Relaxed crystal structures

HfSiS (Pnma), relaxed in r2SCAN:
{"group": "Pnma", "cell": {"a": 6.714, "b": 3.536, "c": 8.697}, "sites": [["Hf", "4c", 0.2231, 0.25, 0.3373], ["Si", "4c", 0.1007, 0.25, 0.0388], ["S", "4c", 0.0774, 0.25, 0.6466]]}

HfSiS (Pnma), relaxed in r2SCAN:
{"group": "Pnma", "cell": {"a": 7.883, "b": 3.563, "c": 7.738}, "sites": [["Hf", "4c", 0.2911, 0.25, 0.3753], ["S", "4c", 0.124, 0.25, 0.097], ["Si", "4c", -0.0028, 0.25, 0.6045]]}

HfGeS (I4/mmm), relaxed in r2SCAN:
{"group": "I4/mmm", "cell": {"a": 3.625, "c": 15.905}, "sites": [["Hf", "4e", 0, 0, 0.1383], ["Ge", "4c", 0, 0.5, 0], ["S", "4e", 0, 0, 0.309]]}
